Relaxed surfaces of S2InGaSe (P-3m1)

Miller indices refer to the conventional cell with roughly a = 3.8 Å, c = 18.4 Å. A slab's termination, or an adsorbate's site, needn't be the most stable one. Unless it was free, the lattice is the bulk crystal's, which may come from another functional.

A (0001) slab (2 Ga, 2 In, 4 S and 2 Se atoms), relaxed in r2SCAN+rVV10:
10
Lattice="3.7964 0 0 -1.8982 3.2878 0 0 0 29.6799" pbc="T T F"
S 0 2.192 6.999
In 0 0 8.235
S 1.898 1.096 9.882
Ga 1.898 1.096 12.07
Se 0 2.192 13.183
Se 1.898 1.096 16.497
Ga 0 2.192 17.609
S 0 2.192 19.798
In 0 0 21.445
S 1.898 1.096 22.681

A (0001) slab (4 Ga, 4 In, 8 S and 4 Se atoms), relaxed in r2SCAN+rVV10 with the first 10 atoms held:
20
Lattice="3.7964 0 0 -1.8982 3.2878 0 0 0 47.5535" pbc="T T F"
S 0 2.192 16.107
In 0 0 17.311
S 1.898 1.096 18.935
Ga 1.898 1.096 21.115
Se 0 2.192 22.211
Se 1.898 1.096 25.342
Ga 0 2.192 26.439
S 0 2.192 28.619
In 0 0 30.242
S 1.898 1.096 31.447
Se 1.898 1.096 6.897
Ga 0 2.192 8.01
S 0 2.192 10.199
In 0 0 11.846
S 1.898 1.096 13.081
S 0 2.192 34.473
In 0 0 35.707
S 1.898 1.096 37.355
Ga 1.898 1.096 39.543
Se 0 2.192 40.657

A (0001) slab (4 Ga, 4 In, 8 S and 4 Se atoms), relaxed in r2SCAN+rVV10 with the first 10 atoms held:
20
Lattice="3.7964 0 0 -1.8982 3.2878 0 0 0 47.852" pbc="T T F"
Se 1.898 1.096 16.405
Ga 0 2.192 17.502
S 0 2.192 19.682
In 0 0 21.306
S 1.898 1.096 22.51
S 0 2.192 25.342
In 0 0 26.546
S 1.898 1.096 28.17
Ga 1.898 1.096 30.35
Se 0 2.192 31.447
S 0 2.192 6.91
In 0 0 8.146
S 1.898 1.096 9.793
Ga 1.898 1.096 11.981
Se 0 2.192 13.094
Se 1.898 1.096 34.758
Ga 0 2.192 35.871
S 0 2.192 38.059
In 0 0 39.706
S 1.898 1.096 40.942
